Relaxed surfaces of TiCo2O6 (P21/c)

Miller indices refer to the conventional cell with roughly a = 7.2 Å, b = 4.4 Å, c = 5.2 Å, beta = 93.9°. A slab's termination, or an adsorbate's site, needn't be the most stable one. Unless it was free, the lattice is the bulk crystal's, which may come from another functional.

A (11-1) slab (16 Co, 48 O and 8 Ti atoms, net moment 20 μB), relaxed in r2SCAN:
72
Lattice="6.7953 0 0 -3.1608 7.8701 0 0 0 26.4875" pbc="T T F"
O 4.661 2.755 7.248
O 0.094 7.774 7.376
O -1.01 5.268 7.469
Ti 3.971 1.33 8.205
O 5.738 0.414 8.289
O 2.209 2.2 8.411
O 0.099 3.207 8.43
Co 5.174 3.969 8.465
O 3.415 4.745 8.457
O 1.336 5.76 8.536
O -2.102 7.288 8.533
Co -0.397 6.52 8.627
Co 1.747 3.978 8.747
Co 3.024 6.521 8.702
Ti 0.553 1.304 8.781
O 4.629 2.632 9.659
O -1.03 5.227 9.792
O 0.204 7.836 9.803
O 0.47 1.264 10.539
O 1.802 3.986 10.48
O 2.976 6.556 10.553
Ti 4.522 2.582 11.521
O 2.833 1.747 11.61
Co -1.058 5.288 11.615
Co 0.201 7.804 11.633
O 5.068 0.706 11.697
O -0.557 3.471 11.71
O 4.032 4.493 11.668
Co 2.358 5.29 11.695
O 0.66 6.029 11.653
O -1.519 7.063 11.653
Co 3.571 7.783 11.786
Ti 1.13 2.604 11.959
O 1.81 3.974 12.926
O 0.523 1.206 13.017
O 2.962 6.525 12.955
O -1.035 5.307 13.471
O 0.16 7.858 13.532
O 4.473 2.538 13.562
Ti 5.153 3.909 14.528
Co -0.448 6.6 14.702
O 5.623 0.483 14.835
Co 3.925 1.223 14.793
O 2.251 2.019 14.819
O 0.044 3.042 14.778
O 1.215 5.807 14.791
O -2.154 7.32 14.835
Co 0.546 1.224 14.873
O 3.45 4.766 14.877
Co 2.921 6.579 14.855
Ti 1.761 3.93 14.966
O -0.982 5.248 15.948
O 0.146 7.827 15.934
O 4.481 2.526 16.007
O 0.517 1.285 16.696
O 2.918 6.546 16.684
O 1.654 3.881 16.828
Co 4.536 2.535 17.74
Ti -1.066 5.208 17.706
Co 0.099 7.862 17.785
Co 3.52 7.863 17.86
O 4.947 0.753 17.952
O 2.868 1.768 18.031
Co 1.109 2.544 18.023
O -1.571 7.095 17.955
O -0.611 3.305 18.057
O 4.074 4.313 18.076
O 0.545 6.099 18.198
Ti 2.312 5.183 18.283
O 0.498 1.244 19.019
O 3.028 6.609 19.111
O 1.622 3.757 19.239

A (10-1) slab (12 Co, 36 O and 6 Ti atoms, net moment 16 μB), relaxed in r2SCAN:
54
Lattice="4.3779 0 0 0 8.6688 0 0 0 27.3893" pbc="T T F"
O 3.858 1.569 7.211
O 3.639 7.085 7.316
O 3.725 4.295 7.427
Ti 4.181 8.632 8.172
Co 4.368 2.886 8.26
Co 4.325 5.748 8.338
O 0.956 7.208 8.92
O 0.981 1.491 9.019
O 1.001 4.325 8.968
O 3.005 0.086 9.526
O 3.059 2.883 9.649
O 3.146 5.698 9.611
Co 2.197 4.288 10.377
Co 2.138 1.521 10.452
Ti 2.037 7.301 10.513
O 1.24 2.921 11.212
O 1.307 5.746 11.189
O 1.206 0.104 11.278
O 3.513 7.332 11.747
O 3.431 1.468 11.8
O 3.411 4.305 11.765
Co 4.318 2.884 12.557
Ti 4.307 5.825 12.615
Co 4.329 0.087 12.666
O 0.837 1.503 13.419
O 0.8 4.315 13.416
O 0.884 7.325 13.457
O 3.073 2.89 13.932
O 3.026 0.043 13.97
O 2.989 5.9 13.973
Co 2.14 1.459 14.723
Ti 2.118 4.39 14.775
Co 2.129 7.332 14.832
O 1.243 0.078 15.59
O 1.324 2.883 15.643
O 1.222 5.91 15.625
O 3.395 1.443 16.111
O 3.495 4.469 16.2
O 3.429 7.295 16.177
Co 4.327 0.025 16.937
Ti 4.226 2.915 16.876
Co 0.008 5.928 17.012
O 0.87 7.332 17.74
O 0.957 4.517 17.778
O 0.816 1.46 17.864
O 3.17 0.056 18.371
O 3.19 5.89 18.421
O 3.145 3.008 18.469
Co 2.136 4.467 19.051
Co 2.179 7.329 19.129
Ti 1.992 1.583 19.217
O 1.536 5.92 19.962
O 1.45 3.131 20.073
O 1.669 8.646 20.178

A (010) slab (12 Co, 36 O and 6 Ti atoms, net moment 16 μB), relaxed in r2SCAN:
54
Lattice="5.197 0 0 -0.4449 7.2502 0 0 0 27.4053" pbc="T T F"
O 0.284 1.718 7.212
O 3.395 6.278 7.305
O 1.85 3.979 7.383
Ti 5.055 0.117 8.163
Co 1.532 2.462 8.194
Co 3.162 4.817 8.359
O 1.641 0.688 8.843
O 3.174 3.089 8.993
O 4.791 5.451 8.967
O 4.166 0.791 9.577
O 2.099 5.458 9.577
O 0.497 3.139 9.651
Co 4.17 2.503 10.441
Co 0.561 4.786 10.385
Ti 2.493 0.113 10.474
O 0.554 6.514 11.14
O 2.588 1.815 11.234
O 4.205 4.148 11.214
O -0.001 1.789 11.775
O 1.604 4.146 11.797
O 3.155 6.496 11.794
Co 1.505 2.507 12.61
Co 3.146 4.782 12.603
Ti 4.683 7.231 12.645
O 1.526 0.79 13.363
O 3.056 3.147 13.419
O 4.683 5.494 13.455
O 4.125 0.79 14.042
O 0.458 3.147 13.987
O 2.084 5.494 13.951
Co 4.103 2.507 14.796
Co 0.548 4.782 14.802
Ti 2.085 7.231 14.76
O 2.598 1.789 15.631
O 4.203 4.146 15.608
O 0.557 6.496 15.611
O -0.011 1.815 16.172
O 1.606 4.148 16.191
O 3.152 6.514 16.265
Ti 5.092 0.113 16.932
Co 1.572 2.503 16.964
Co 3.16 4.786 17.02
O 1.567 0.791 17.828
O 3.096 3.139 17.754
O 4.697 5.458 17.829
O 0.576 3.089 18.412
O 2.193 5.451 18.438
O 4.239 0.688 18.562
Co 0.563 4.817 19.046
Ti 2.456 0.117 19.242
Co 4.131 2.462 19.212
O 4.449 3.979 20.022
O 0.797 6.278 20.1
O 2.883 1.718 20.194

A (011) slab (16 Co, 48 O and 8 Ti atoms, net moment 20 μB), relaxed in r2SCAN with the first 27 atoms held:
72
Lattice="6.7953 0 0 -0.3403 7.2559 0 0 0 27.8881" pbc="T T F"
O 1.828 0.466 11.542
O 4.115 6.129 11.626
O 5.284 3.772 11.798
Co 0.204 4.422 12.133
Co 3.575 4.42 12.164
O 1.908 5.126 12.472
O 5.746 1.39 12.696
O 2.964 2.771 12.666
O 6.495 6.081 12.834
Ti 1.391 6.859 13.257
Ti 4.789 6.859 13.257
O 3.423 0.381 13.679
O 0.159 3.691 13.847
O 4.171 5.072 13.817
O 1.215 1.337 14.041
Co 6.342 2.042 14.349
Co 2.918 2.041 14.38
O 4.634 2.69 14.715
O 5.802 0.333 14.887
O 1.295 5.997 14.971
O 2.463 3.64 15.143
Co 0.755 4.288 15.51
Co 4.179 4.289 15.478
O 5.883 4.993 15.817
O 2.926 1.258 16.042
O 0.143 2.639 16.012
O 3.674 5.949 16.179
O 0.057 2.021 7.319
O 3.466 3.033 7.84
Co 1.658 2.477 7.893
O 4.559 0.565 7.989
Co 5.188 2.134 8.024
O 1.305 4.21 8.224
O 0.055 6.372 8.231
Co 3.027 4.556 8.861
Co 6.423 4.738 8.888
O 4.7 5.319 8.97
O 1.84 1.489 9.358
O 5.823 3.091 9.37
O 2.525 6.243 9.363
Ti 0.751 7.022 9.748
Ti 4.174 7.034 9.873
O 6.217 0.578 10.239
O 2.964 3.804 10.532
O 0.223 5.267 10.5
O 4.043 1.486 10.655
Co 2.363 2.143 11.057
Co 5.756 2.194 11.065
O 0.668 2.821 11.384
Ti 2.006 6.816 16.52
Ti 5.384 6.718 16.581
O 0.608 0.204 17.076
O 4.016 3.608 17.187
O 1.376 4.941 17.183
O 5.136 1.203 17.259
Co 0.014 1.885 17.661
Co 3.52 1.939 17.71
O 1.721 2.507 18.22
O 6.354 3.541 18.195
O 3.014 0.167 18.326
O 5.353 5.898 18.472
Co 1.215 4.123 18.721
Co 4.758 4.082 18.819
O 4.147 2.483 19.259
O 6.551 1.235 19.359
O 2.937 4.717 19.353
Ti 2.739 6.472 19.883
Ti 5.939 6.879 19.929
O 0.953 6.395 20.361
O 0.258 3.899 20.496
O 5.788 4.153 20.526
O 4.267 6.854 20.808
